Relaxed structures from a DFT study of these cases:
- a 2-atom Ir cluster on bare β-Si3N4(0001)
- a single Ir adatom on bare β-Si3N4(0001)
- a 3-atom Ir cluster on bare β-Si3N4(0001)
- a 4-atom Ir cluster on bare β-Si3N4(0001)
- a 5-atom Ir cluster on bare β-Si3N4(0001)
- a 6-atom Ir cluster on bare β-Si3N4(0001)

They can include metastable forms and reference structures, such as a clean host or a free molecule. Learned potentials proposed many of the starting structures, and made any amorphous part.

A slab (H18IrN60Si45, net moment 1 μB), relaxed in r2SCAN+rVV10 with the first 60 atoms held:
124
Lattice="13.1581 0 0 -6.5791 11.3953 0 0 0 25.8" pbc="T T F"
H 10.907 0.976 2
H 6.859 1.36 2
H 1.971 1.461 2
H 4.328 4.775 2
H 0.28 5.159 2
H 8.55 5.26 2
H -2.251 8.573 2
H 6.859 8.957 2
H 1.971 9.058 2
H 4.547 1.866 2.36
H -0.658 2.726 2.36
H 9.269 3.005 2.36
H -2.032 5.664 2.36
H 5.922 6.525 2.36
H 2.69 6.803 2.36
H 4.547 9.463 2.36
H -0.657 10.323 2.36
H -3.889 10.601 2.36
N 8.772 0 3.197
Si 10.487 0.212 3.197
Si 7.731 1.379 3.197
Si 1.52 2.207 3.197
N -0.204 2.392 3.197
N 4.609 2.426 3.197
N 8.752 2.779 3.197
N 2.193 3.798 3.197
Si 3.908 4.011 3.197
Si 1.152 5.177 3.197
Si 8.099 6.006 3.197
N -1.97 6.225 3.197
N 6.376 6.19 3.197
N 2.173 6.577 3.197
N -4.386 7.597 3.197
Si -2.672 7.809 3.197
Si 7.731 8.975 3.197
Si 1.52 9.804 3.197
N -0.204 9.989 3.197
N 4.609 10.023 3.197
N -4.406 10.375 3.197
N 4.386 0 4.649
N 10.985 1.02 4.649
N 1.97 1.372 4.649
N 6.782 1.406 4.649
Si 5.059 1.591 4.649
Si -1.152 2.42 4.649
Si 9.251 3.586 4.649
N -2.193 3.798 4.649
N 4.406 4.818 4.649
N 0.203 5.205 4.649
N 8.549 5.171 4.649
Si -1.52 5.39 4.649
Si 5.427 6.218 4.649
Si 2.672 7.384 4.649
N 4.386 7.597 4.649
N -2.173 8.617 4.649
N 1.97 8.969 4.649
N 6.782 9.003 4.649
Si 5.059 9.188 4.649
Si -1.152 10.017 4.649
Si -3.908 11.183 4.649
Si 10.472 0.179 6.047
Si 7.747 1.412 6.073
Si 1.503 2.229 6.079
N -0.23 2.355 6.113
N 4.674 2.428 6.114
N 8.734 2.833 6.122
N 2.198 3.818 6.1
Si 3.926 3.99 6.081
Si 1.161 5.203 6.077
Si 8.055 5.994 6.084
N 6.327 6.143 6.129
N -1.919 6.217 6.116
N 2.146 6.63 6.12
N 8.773 7.576 6.11
Si -2.664 7.781 6.073
Si 7.748 8.978 6.093
Si 1.488 9.791 6.077
N -0.231 9.927 6.117
N 4.638 10.016 6.117
N -4.404 10.392 6.093
N 2.173 11.384 6.103
N 10.81 1.068 7.488
N 2.098 1.467 7.484
N 0.217 5.066 7.547
N -2.296 8.653 7.546
N 6.814 8.882 7.529
Si -3.856 11.253 7.519
N 4.424 0.001 7.57
N 6.83 1.327 7.553
Si 5.097 1.591 7.637
Si -1.194 2.375 7.596
N -2.184 3.79 7.629
N 4.293 4.816 7.578
N 8.59 5.246 7.572
Si -1.506 5.383 7.642
N 2.046 9.039 7.573
Si 5.116 9.182 7.617
Si -1.171 9.989 7.631
Si 9.248 3.62 7.657
Si 5.389 6.197 7.67
Si 2.659 7.38 7.657
N 4.373 7.618 7.651
Si 10.445 0.042 8.765
Si 7.958 1.465 8.802
Si 3.8 3.715 8.798
Si 1.375 5.148 8.785
Si 7.906 6.209 8.809
Si -2.771 7.591 8.783
Si 1.318 9.953 8.796
N -4.481 10.498 8.913
N -0.297 2.015 8.995
Si 1.386 2.01 8.978
N 4.66 2.386 9.047
N -1.972 6.223 9.019
N 2.165 6.526 9.019
Si 7.708 9.118 9.012
N -0.258 9.97 9.046
N 4.88 10.192 9.019
N 8.784 2.808 9.061
N 6.326 6.181 9.06
N 2.12 3.662 9.267
N -4.423 7.661 9.282
N 2.208 11.379 9.259
Ir -6.216 11.322 9.486

A slab (H18IrN60Si45, net moment 1 μB), relaxed in PBEsol with the first 60 atoms held:
124
Lattice="13.1581 0 0 -6.5791 11.3953 0 0 0 25.8" pbc="T T F"
H 10.907 0.976 2
H 6.859 1.36 2
H 1.971 1.461 2
H 4.328 4.775 2
H 0.28 5.159 2
H 8.55 5.26 2
H -2.251 8.573 2
H 6.859 8.957 2
H 1.971 9.058 2
H 4.547 1.866 2.36
H -0.658 2.726 2.36
H 9.269 3.005 2.36
H -2.032 5.664 2.36
H 5.922 6.525 2.36
H 2.69 6.803 2.36
H 4.547 9.463 2.36
H -0.657 10.323 2.36
H -3.889 10.601 2.36
N 8.772 0 3.197
Si 10.487 0.212 3.197
Si 7.731 1.379 3.197
Si 1.52 2.207 3.197
N -0.204 2.392 3.197
N 4.609 2.426 3.197
N 8.752 2.779 3.197
N 2.193 3.798 3.197
Si 3.908 4.011 3.197
Si 1.152 5.177 3.197
Si 8.099 6.006 3.197
N -1.97 6.225 3.197
N 6.376 6.19 3.197
N 2.173 6.577 3.197
N -4.386 7.597 3.197
Si -2.672 7.809 3.197
Si 7.731 8.975 3.197
Si 1.52 9.804 3.197
N -0.204 9.989 3.197
N 4.609 10.023 3.197
N -4.406 10.375 3.197
N 4.386 0 4.649
N 10.985 1.02 4.649
N 1.97 1.372 4.649
N 6.782 1.406 4.649
Si 5.059 1.591 4.649
Si -1.152 2.42 4.649
Si 9.251 3.586 4.649
N -2.193 3.798 4.649
N 4.406 4.818 4.649
N 0.203 5.205 4.649
N 8.549 5.171 4.649
Si -1.52 5.39 4.649
Si 5.427 6.218 4.649
Si 2.672 7.384 4.649
N 4.386 7.597 4.649
N -2.173 8.617 4.649
N 1.97 8.969 4.649
N 6.782 9.003 4.649
Si 5.059 9.188 4.649
Si -1.152 10.017 4.649
Si -3.908 11.183 4.649
Si 10.468 0.182 6.054
Si 7.741 1.411 6.082
Si 1.509 2.228 6.088
N -0.226 2.355 6.117
N 4.678 2.43 6.121
N 8.73 2.834 6.128
N 2.2 3.82 6.111
Si 3.93 3.996 6.09
Si 1.158 5.202 6.085
Si 8.057 5.989 6.093
N 6.325 6.139 6.137
N -1.917 6.219 6.122
N 2.144 6.631 6.126
N 8.774 7.573 6.123
Si -2.663 7.785 6.081
Si 7.745 8.972 6.101
Si 1.491 9.787 6.086
N -0.231 9.923 6.124
N 4.638 10.018 6.123
N -4.407 10.389 6.098
N 2.168 11.384 6.114
N 10.798 1.085 7.489
N 2.111 1.47 7.497
N 6.808 8.86 7.536
Si -3.861 11.245 7.53
N 4.422 0 7.587
N 6.824 1.321 7.566
Si -1.187 2.378 7.601
N -2.183 3.79 7.642
N 4.29 4.824 7.591
N 0.208 5.059 7.554
N 8.596 5.24 7.584
N -2.298 8.663 7.556
N 2.061 9.037 7.582
Si 5.114 9.19 7.626
Si -1.161 9.993 7.643
Si 5.087 1.598 7.653
Si 9.248 3.608 7.669
Si -1.515 5.389 7.652
Si 5.398 6.203 7.684
Si 2.659 7.368 7.669
N 4.373 7.621 7.67
Si 10.465 0.065 8.786
Si 7.967 1.455 8.813
Si 3.783 3.711 8.807
Si 1.374 5.14 8.792
Si 7.911 6.214 8.821
Si -2.778 7.591 8.791
Si 1.328 9.958 8.805
N -4.513 10.503 8.928
N -0.31 1.977 9.009
Si 1.387 1.988 9.004
N -1.975 6.219 9.046
N 2.167 6.523 9.045
Si 7.679 9.106 9.038
N 4.926 10.217 9.036
N 4.655 2.384 9.076
N 8.798 2.802 9.09
N 6.325 6.19 9.091
N -0.254 9.977 9.072
N 2.104 3.651 9.299
N -4.424 7.665 9.316
N 2.224 11.375 9.293
Ir -6.243 11.311 9.477

A slab (H18IrN60Si45, net moment 1 μB), relaxed in rev-vdW-DF2 with the first 60 atoms held:
124
Lattice="13.1581 0 0 -6.5791 11.3953 0 0 0 25.8" pbc="T T F"
H 10.907 0.976 2
H 6.859 1.36 2
H 1.971 1.461 2
H 4.328 4.775 2
H 0.28 5.159 2
H 8.55 5.26 2
H -2.251 8.573 2
H 6.859 8.957 2
H 1.971 9.058 2
H 4.547 1.866 2.36
H -0.658 2.726 2.36
H 9.269 3.005 2.36
H -2.032 5.664 2.36
H 5.922 6.525 2.36
H 2.69 6.803 2.36
H 4.547 9.463 2.36
H -0.657 10.323 2.36
H -3.889 10.601 2.36
N 8.772 0 3.197
Si 10.487 0.212 3.197
Si 7.731 1.379 3.197
Si 1.52 2.207 3.197
N -0.204 2.392 3.197
N 4.609 2.426 3.197
N 8.752 2.779 3.197
N 2.193 3.798 3.197
Si 3.908 4.011 3.197
Si 1.152 5.177 3.197
Si 8.099 6.006 3.197
N -1.97 6.225 3.197
N 6.376 6.19 3.197
N 2.173 6.577 3.197
N -4.386 7.597 3.197
Si -2.672 7.809 3.197
Si 7.731 8.975 3.197
Si 1.52 9.804 3.197
N -0.204 9.989 3.197
N 4.609 10.023 3.197
N -4.406 10.375 3.197
N 4.386 0 4.649
N 10.985 1.02 4.649
N 1.97 1.372 4.649
N 6.782 1.406 4.649
Si 5.059 1.591 4.649
Si -1.152 2.42 4.649
Si 9.251 3.586 4.649
N -2.193 3.798 4.649
N 4.406 4.818 4.649
N 0.203 5.205 4.649
N 8.549 5.171 4.649
Si -1.52 5.39 4.649
Si 5.427 6.218 4.649
Si 2.672 7.384 4.649
N 4.386 7.597 4.649
N -2.173 8.617 4.649
N 1.97 8.969 4.649
N 6.782 9.003 4.649
Si 5.059 9.188 4.649
Si -1.152 10.017 4.649
Si -3.908 11.183 4.649
Si 10.472 0.183 6.062
Si 7.742 1.412 6.087
Si 1.507 2.224 6.095
N -0.23 2.352 6.124
N 4.677 2.428 6.127
N 8.732 2.835 6.134
N 2.199 3.818 6.111
Si 3.929 3.995 6.095
Si 1.159 5.202 6.09
Si 8.057 5.99 6.098
N 6.325 6.14 6.142
N -1.916 6.218 6.129
N 2.145 6.633 6.132
N 8.773 7.575 6.124
Si -2.663 7.785 6.086
Si 7.743 8.976 6.108
Si 1.49 9.788 6.092
N -0.233 9.925 6.13
N 4.641 10.017 6.128
N -4.407 10.394 6.104
N 2.171 11.385 6.115
N 10.805 1.075 7.508
N 2.101 1.47 7.513
Si -3.864 11.247 7.542
N 4.421 0.001 7.594
N 6.827 1.326 7.576
Si -1.187 2.376 7.615
N -2.183 3.791 7.648
N 4.293 4.821 7.6
N 0.218 5.063 7.568
N 8.592 5.242 7.594
N -2.298 8.655 7.569
N 6.813 8.872 7.554
N 2.05 9.041 7.595
Si 5.114 9.189 7.637
Si 5.092 1.598 7.661
Si 9.247 3.612 7.677
Si -1.506 5.388 7.663
Si 5.396 6.199 7.692
Si 2.656 7.377 7.679
N 4.373 7.619 7.672
Si -1.166 9.989 7.654
Si 10.456 0.064 8.814
Si 7.945 1.464 8.849
Si 3.804 3.727 8.842
Si 1.364 5.156 8.828
Si -2.761 7.596 8.826
Si 1.324 9.941 8.842
Si 7.914 6.195 8.855
N -4.499 10.496 8.947
N -0.303 2.007 9.031
Si 1.395 2.004 9.028
N 4.66 2.382 9.091
N 8.799 2.804 9.104
N -1.964 6.214 9.063
N 6.322 6.188 9.104
N 2.168 6.537 9.064
Si 7.686 9.103 9.063
N -0.264 9.976 9.089
N 4.892 10.196 9.057
N 2.117 3.667 9.316
N -4.418 7.655 9.33
N 2.21 11.377 9.309
Ir -6.232 11.322 9.527

A slab (H18Ir2N60Si45, net moment 4 μB), relaxed in r2SCAN+rVV10 with the first 60 atoms held:
125
Lattice="13.1581 0 0 -6.5791 11.3953 0 0 0 25.8" pbc="T T F"
H 10.907 0.976 2
H 6.859 1.36 2
H 1.971 1.461 2
H 4.328 4.775 2
H 0.28 5.159 2
H 8.55 5.26 2
H -2.251 8.573 2
H 6.859 8.957 2
H 1.971 9.058 2
H 4.547 1.866 2.36
H -0.658 2.726 2.36
H 9.269 3.005 2.36
H -2.032 5.664 2.36
H 5.922 6.525 2.36
H 2.69 6.803 2.36
H 4.547 9.463 2.36
H -0.657 10.323 2.36
H -3.889 10.601 2.36
N 8.772 0 3.197
Si 10.487 0.212 3.197
Si 7.731 1.379 3.197
Si 1.52 2.207 3.197
N -0.204 2.392 3.197
N 4.609 2.426 3.197
N 8.752 2.779 3.197
N 2.193 3.798 3.197
Si 3.908 4.011 3.197
Si 1.152 5.177 3.197
Si 8.099 6.006 3.197
N -1.97 6.225 3.197
N 6.376 6.19 3.197
N 2.173 6.577 3.197
N -4.386 7.597 3.197
Si -2.672 7.809 3.197
Si 7.731 8.975 3.197
Si 1.52 9.804 3.197
N -0.204 9.989 3.197
N 4.609 10.023 3.197
N -4.406 10.375 3.197
N 4.386 0 4.649
N 10.985 1.02 4.649
N 1.97 1.372 4.649
N 6.782 1.406 4.649
Si 5.059 1.591 4.649
Si -1.152 2.42 4.649
Si 9.251 3.586 4.649
N -2.193 3.798 4.649
N 4.406 4.818 4.649
N 0.203 5.205 4.649
N 8.549 5.171 4.649
Si -1.52 5.39 4.649
Si 5.427 6.218 4.649
Si 2.672 7.384 4.649
N 4.386 7.597 4.649
N -2.173 8.617 4.649
N 1.97 8.969 4.649
N 6.782 9.003 4.649
Si 5.059 9.188 4.649
Si -1.152 10.017 4.649
Si -3.908 11.183 4.649
Si 10.495 0.191 6.073
Si 7.738 1.407 6.081
Si 1.49 2.211 6.072
N -0.237 2.369 6.112
N 4.642 2.404 6.107
N 8.739 2.825 6.119
N 2.182 3.804 6.112
Si 3.924 3.969 6.089
Si 1.169 5.204 6.077
Si 8.082 6.015 6.071
N -1.921 6.218 6.12
N 6.368 6.187 6.092
N 2.16 6.627 6.12
N -4.378 7.601 6.123
Si -2.647 7.788 6.078
Si 7.754 9.007 6.07
Si 1.479 9.799 6.076
N -0.239 9.947 6.12
N 4.653 10.02 6.111
N -4.413 10.415 6.113
N 2.188 11.388 6.125
N 10.894 1.035 7.545
N 6.808 1.327 7.544
N 2.016 1.429 7.53
N 4.36 4.813 7.5
Si 5.389 6.181 7.548
N 6.82 8.939 7.547
N 4.389 0.018 7.604
Si -1.171 2.41 7.638
Si 9.249 3.618 7.645
N -2.189 3.813 7.596
N 0.263 5.212 7.583
N 8.552 5.242 7.567
Si 2.698 7.418 7.608
N 4.404 7.613 7.576
N -2.266 8.635 7.554
N 2 9.017 7.566
Si 5.093 9.2 7.627
Si -1.184 10.021 7.645
Si -3.898 11.22 7.633
Si 5.06 1.626 7.668
Si -1.49 5.393 7.654
Si 7.924 1.49 8.804
Si 1.35 2.357 8.779
Si 1.433 5.193 8.811
Si 7.876 6.17 8.814
Si -2.731 7.581 8.798
Si -5.205 9.087 8.797
Si 1.318 9.977 8.797
Si 3.856 11.382 8.794
N -0.237 2.364 9.025
N 4.706 2.479 9.04
N 8.764 2.832 9.047
N -1.967 6.2 9.049
N 6.27 6.219 9.029
N 4.62 9.992 9.035
N -4.381 10.431 9.045
Si 4.034 3.971 9.052
N 2.358 6.538 9.06
N -0.259 9.97 9.05
N 2.211 3.755 9.237
N 8.759 0.017 9.261
N 8.741 7.605 9.27
Ir 4.237 5.97 10.164
Ir 4.768 4.8 12.075

A slab (H18Ir2N60Si45, net moment 2 μB), relaxed in r2SCAN+rVV10 with the first 60 atoms held:
125
Lattice="13.1581 0 0 -6.5791 11.3953 0 0 0 25.8" pbc="T T F"
H 10.907 0.976 2
H 6.859 1.36 2
H 1.971 1.461 2
H 4.328 4.775 2
H 0.28 5.159 2
H 8.55 5.26 2
H -2.251 8.573 2
H 6.859 8.957 2
H 1.971 9.058 2
H 4.547 1.866 2.36
H -0.658 2.726 2.36
H 9.269 3.005 2.36
H -2.032 5.664 2.36
H 5.922 6.525 2.36
H 2.69 6.803 2.36
H 4.547 9.463 2.36
H -0.657 10.323 2.36
H -3.889 10.601 2.36
N 8.772 0 3.197
Si 10.487 0.212 3.197
Si 7.731 1.379 3.197
Si 1.52 2.207 3.197
N -0.204 2.392 3.197
N 4.609 2.426 3.197
N 8.752 2.779 3.197
N 2.193 3.798 3.197
Si 3.908 4.011 3.197
Si 1.152 5.177 3.197
Si 8.099 6.006 3.197
N -1.97 6.225 3.197
N 6.376 6.19 3.197
N 2.173 6.577 3.197
N -4.386 7.597 3.197
Si -2.672 7.809 3.197
Si 7.731 8.975 3.197
Si 1.52 9.804 3.197
N -0.204 9.989 3.197
N 4.609 10.023 3.197
N -4.406 10.375 3.197
N 4.386 0 4.649
N 10.985 1.02 4.649
N 1.97 1.372 4.649
N 6.782 1.406 4.649
Si 5.059 1.591 4.649
Si -1.152 2.42 4.649
Si 9.251 3.586 4.649
N -2.193 3.798 4.649
N 4.406 4.818 4.649
N 0.203 5.205 4.649
N 8.549 5.171 4.649
Si -1.52 5.39 4.649
Si 5.427 6.218 4.649
Si 2.672 7.384 4.649
N 4.386 7.597 4.649
N -2.173 8.617 4.649
N 1.97 8.969 4.649
N 6.782 9.003 4.649
Si 5.059 9.188 4.649
Si -1.152 10.017 4.649
Si -3.908 11.183 4.649
Si 10.499 0.191 6.092
Si 7.747 1.4 6.074
Si 1.5 2.22 6.09
N -0.222 2.406 6.097
N 4.667 2.412 6.124
N 8.718 2.829 6.111
N 2.207 3.803 6.119
Si 3.936 3.983 6.084
Si 1.167 5.196 6.073
Si 8.049 6.002 6.076
N 6.324 6.145 6.13
N -1.906 6.24 6.106
N 2.157 6.618 6.115
N -4.373 7.575 6.105
Si -2.655 7.792 6.073
Si 7.762 8.971 6.07
Si 1.501 9.796 6.08
N -0.226 9.939 6.115
N 4.647 10.012 6.122
N -4.402 10.389 6.101
N 2.191 11.391 6.119
N 10.92 1.072 7.502
N 1.962 1.403 7.534
Si -1.25 2.489 7.511
N 10.906 3.86 7.529
N 0.211 5.072 7.531
N 6.824 8.836 7.493
N 6.847 1.323 7.567
Si 9.21 3.629 7.628
N 4.306 4.802 7.581
N 8.554 5.244 7.563
Si -1.505 5.408 7.621
N -2.28 8.651 7.561
N 2.065 9.028 7.559
Si 5.129 9.168 7.598
Si -1.15 10.001 7.641
Si -3.886 11.222 7.564
N -2.179 11.391 7.596
Si 5.111 1.578 7.654
Si 5.384 6.189 7.674
Si 2.656 7.371 7.655
N 4.374 7.611 7.663
Si 8.03 1.423 8.792
Si 3.792 3.701 8.8
Si 1.364 5.121 8.782
Si 7.889 6.17 8.815
Si -2.755 7.574 8.782
Si 1.399 10 8.775
Si 7.745 9.024 8.934
Si 10.681 0.27 9.036
Si 1.292 1.989 9.026
N -0.344 2.567 8.992
N 8.8 2.811 9.042
N -1.958 6.207 9.028
N 2.164 6.498 9.007
N -0.186 10.01 9.02
N 5.04 10.224 8.985
N -4.504 10.43 8.953
N 4.649 2.372 9.053
N 6.312 6.191 9.078
N 2.317 11.38 9.247
N 2.123 3.642 9.27
N 8.746 7.608 9.281
Ir -6.309 11.089 9.727
Ir 11.966 1.533 10.409

A slab (H18Ir2N60Si45), relaxed in r2SCAN+rVV10 with the first 60 atoms held:
125
Lattice="13.1581 0 0 -6.5791 11.3953 0 0 0 25.8" pbc="T T F"
H 10.907 0.976 2
H 6.859 1.36 2
H 1.971 1.461 2
H 4.328 4.775 2
H 0.28 5.159 2
H 8.55 5.26 2
H -2.251 8.573 2
H 6.859 8.957 2
H 1.971 9.058 2
H 4.547 1.866 2.36
H -0.658 2.726 2.36
H 9.269 3.005 2.36
H -2.032 5.664 2.36
H 5.922 6.525 2.36
H 2.69 6.803 2.36
H 4.547 9.463 2.36
H -0.657 10.323 2.36
H -3.889 10.601 2.36
N 8.772 0 3.197
Si 10.487 0.212 3.197
Si 7.731 1.379 3.197
Si 1.52 2.207 3.197
N -0.204 2.392 3.197
N 4.609 2.426 3.197
N 8.752 2.779 3.197
N 2.193 3.798 3.197
Si 3.908 4.011 3.197
Si 1.152 5.177 3.197
Si 8.099 6.006 3.197
N -1.97 6.225 3.197
N 6.376 6.19 3.197
N 2.173 6.577 3.197
N -4.386 7.597 3.197
Si -2.672 7.809 3.197
Si 7.731 8.975 3.197
Si 1.52 9.804 3.197
N -0.204 9.989 3.197
N 4.609 10.023 3.197
N -4.406 10.375 3.197
N 4.386 0 4.649
N 10.985 1.02 4.649
N 1.97 1.372 4.649
N 6.782 1.406 4.649
Si 5.059 1.591 4.649
Si -1.152 2.42 4.649
Si 9.251 3.586 4.649
N -2.193 3.798 4.649
N 4.406 4.818 4.649
N 0.203 5.205 4.649
N 8.549 5.171 4.649
Si -1.52 5.39 4.649
Si 5.427 6.218 4.649
Si 2.672 7.384 4.649
N 4.386 7.597 4.649
N -2.173 8.617 4.649
N 1.97 8.969 4.649
N 6.782 9.003 4.649
Si 5.059 9.188 4.649
Si -1.152 10.017 4.649
Si -3.908 11.183 4.649
N 8.778 0.001 6.117
Si 10.503 0.201 6.081
Si 7.743 1.399 6.092
Si 1.495 2.212 6.074
N -0.232 2.359 6.116
N 4.606 2.402 6.097
N 8.74 2.818 6.123
N 2.183 3.809 6.121
Si 3.908 3.986 6.091
Si 1.16 5.216 6.085
Si 8.088 6.036 6.069
N -1.905 6.202 6.13
N 6.362 6.188 6.1
N 2.157 6.634 6.125
N -4.375 7.621 6.102
Si -2.644 7.768 6.076
Si 7.737 9 6.074
Si 1.494 9.808 6.074
N -0.229 9.933 6.11
N 4.665 10.03 6.115
N -4.452 10.425 6.106
N 6.77 1.318 7.499
N 2.084 1.447 7.53
Si 5.051 1.466 7.507
N 4.389 4.797 7.535
N 8.673 5.296 7.492
N -2.216 11.311 7.53
N 10.884 1.074 7.561
Si 9.222 3.659 7.599
N 0.265 5.126 7.583
Si 5.382 6.222 7.56
N 4.383 7.614 7.597
N -2.242 8.585 7.56
N 6.806 8.896 7.561
N 2.013 9.067 7.566
Si 5.072 9.201 7.642
Si -1.167 9.956 7.628
Si -3.93 11.188 7.621
Si -1.135 2.414 7.657
N 10.95 3.78 7.672
Si -1.477 5.366 7.676
Si 2.656 7.436 7.654
Si 10.371 0.009 8.774
Si 1.466 2.42 8.782
Si 1.479 5.231 8.8
Si -2.708 7.551 8.816
Si -5.181 9.027 8.782
Si 1.33 10.035 8.793
Si 8.061 5.999 8.941
Si 7.559 1.506 9.048
N 4.543 2.222 8.982
N -0.127 2.429 9.005
N 8.328 3.054 8.986
Si 4.22 3.919 9.022
N 6.377 6.079 8.95
N -0.255 9.993 9.043
N 4.581 10.03 9.02
N -4.4 10.403 9.03
N -1.942 6.172 9.079
N 2.201 6.638 9.051
N 8.717 0.112 9.248
N 2.371 3.816 9.272
N 8.777 7.578 9.282
Ir 6.74 4.223 9.726
Ir 5.848 2.01 10.406

A slab (H18Ir2N60Si45, net moment 4 μB), relaxed in r2SCAN+rVV10 with the first 60 atoms held:
125
Lattice="13.1581 0 0 -6.5791 11.3953 0 0 0 25.8" pbc="T T F"
H 10.907 0.976 2
H 6.859 1.36 2
H 1.971 1.461 2
H 4.328 4.775 2
H 0.28 5.159 2
H 8.55 5.26 2
H -2.251 8.573 2
H 6.859 8.957 2
H 1.971 9.058 2
H 4.547 1.866 2.36
H -0.658 2.726 2.36
H 9.269 3.005 2.36
H -2.032 5.664 2.36
H 5.922 6.525 2.36
H 2.69 6.803 2.36
H 4.547 9.463 2.36
H -0.657 10.323 2.36
H -3.889 10.601 2.36
N 8.772 0 3.197
Si 10.487 0.212 3.197
Si 7.731 1.379 3.197
Si 1.52 2.207 3.197
N -0.204 2.392 3.197
N 4.609 2.426 3.197
N 8.752 2.779 3.197
N 2.193 3.798 3.197
Si 3.908 4.011 3.197
Si 1.152 5.177 3.197
Si 8.099 6.006 3.197
N -1.97 6.225 3.197
N 6.376 6.19 3.197
N 2.173 6.577 3.197
N -4.386 7.597 3.197
Si -2.672 7.809 3.197
Si 7.731 8.975 3.197
Si 1.52 9.804 3.197
N -0.204 9.989 3.197
N 4.609 10.023 3.197
N -4.406 10.375 3.197
N 4.386 0 4.649
N 10.985 1.02 4.649
N 1.97 1.372 4.649
N 6.782 1.406 4.649
Si 5.059 1.591 4.649
Si -1.152 2.42 4.649
Si 9.251 3.586 4.649
N -2.193 3.798 4.649
N 4.406 4.818 4.649
N 0.203 5.205 4.649
N 8.549 5.171 4.649
Si -1.52 5.39 4.649
Si 5.427 6.218 4.649
Si 2.672 7.384 4.649
N 4.386 7.597 4.649
N -2.173 8.617 4.649
N 1.97 8.969 4.649
N 6.782 9.003 4.649
Si 5.059 9.188 4.649
Si -1.152 10.017 4.649
Si -3.908 11.183 4.649
N 8.779 0.003 6.126
Si 10.511 0.185 6.074
Si 7.75 1.409 6.07
Si 1.489 2.211 6.072
N -0.233 2.352 6.114
N 4.66 2.424 6.115
N 8.735 2.822 6.116
N 2.194 3.801 6.119
Si 3.922 3.992 6.075
Si 1.161 5.204 6.076
Si 8.071 6.013 6.072
N -1.933 6.208 6.105
N 6.345 6.16 6.11
N 2.157 6.624 6.116
N 8.765 7.604 6.112
Si -2.657 7.773 6.098
Si 7.747 9.006 6.079
Si 1.499 9.814 6.063
N -0.218 9.985 6.108
N 4.652 10.01 6.119
N -4.42 10.428 6.118
N 10.899 1.032 7.549
N 2.027 1.453 7.549
N 0.227 5.118 7.539
N 8.608 5.242 7.534
N -2.226 8.613 7.53
N 4.391 0.012 7.597
N 6.817 1.313 7.552
Si 5.082 1.595 7.634
Si -1.175 2.417 7.636
Si 9.257 3.631 7.631
N -2.191 3.798 7.583
N 4.319 4.838 7.551
Si -1.523 5.399 7.648
Si 5.424 6.208 7.642
Si 2.673 7.401 7.639
N 4.387 7.6 7.598
N 1.986 9.035 7.551
N 6.828 8.958 7.566
Si 5.094 9.175 7.646
Si -1.219 9.992 7.556
Si -3.913 11.218 7.638
Si 7.954 1.497 8.79
Si 1.324 2.369 8.793
Si 3.86 3.781 8.793
Si 1.344 5.279 8.797
Si 7.963 6.204 8.777
Si -5.154 9.049 8.803
Si 1.36 9.962 8.799
Si 3.868 11.38 8.795
N -0.254 2.367 9.043
N 4.645 2.406 9.041
N 8.779 2.837 9.043
N -1.921 6.216 9.026
N 6.375 6.183 9.02
N 2.16 6.637 9.044
N -0.263 9.961 9.042
N 4.591 9.978 9.044
Si -2.525 7.735 9.055
N -4.378 10.438 9.051
N 8.751 0.013 9.266
N 2.182 3.812 9.259
N -4.343 7.612 9.252
Ir -1.593 9.3 10.474
Ir -2.504 8.157 12.22
